Relaxed structures: ZrP2O6F2

Sheets with different numbers of (0001) layers were taken from layered ZrP2O6F2, stacked as in the bulk. Indices refer to the conventional cell of the ordered crystal (P-3m1). Each sheet stands free in vacuum, and its atoms and in-plane lattice relaxed.

A sheet of ZrP2O6F2 (P-3m1), 1 layer, relaxed in rev-vdW-DF2 (VASP):
11
Lattice="5.4666 0 0 -2.7333 4.7342 0 0 0 19.3037" pbc="T T F"
F 0 3.156 6.48
P 0 3.156 8.04
O 0 1.695 8.458
O -1.265 3.887 8.458
O 1.265 3.887 8.458
Zr 0 0 9.652
O 1.468 0.848 10.846
O 3.998 0.848 10.846
O 2.733 3.039 10.846
P 2.733 1.578 11.264
F 2.733 1.578 12.824

A sheet of ZrP2O6F2 (P-3m1), 2 layers, relaxed in rev-vdW-DF2 (VASP):
22
Lattice="5.4731 0 0 -2.7365 4.7398 0 0 0 25.1171" pbc="T T F"
F 0 3.16 6.408
P 0 3.16 7.969
O -0.001 1.698 8.385
O -1.265 3.892 8.385
O 1.266 3.89 8.385
Zr 0 0 9.575
O 1.47 0.849 10.766
O 4.003 0.848 10.766
O 2.737 3.042 10.766
P 2.737 1.58 11.173
F 0 3.16 12.375
F 2.737 1.58 12.742
P 0 3.16 13.944
O -0.001 1.697 14.351
O -1.266 3.892 14.351
O 1.267 3.89 14.351
Zr 0 0 15.542
O 4.002 0.848 16.732
O 1.47 0.85 16.732
O 2.738 3.041 16.732
P 2.737 1.58 17.148
F 2.737 1.58 18.709
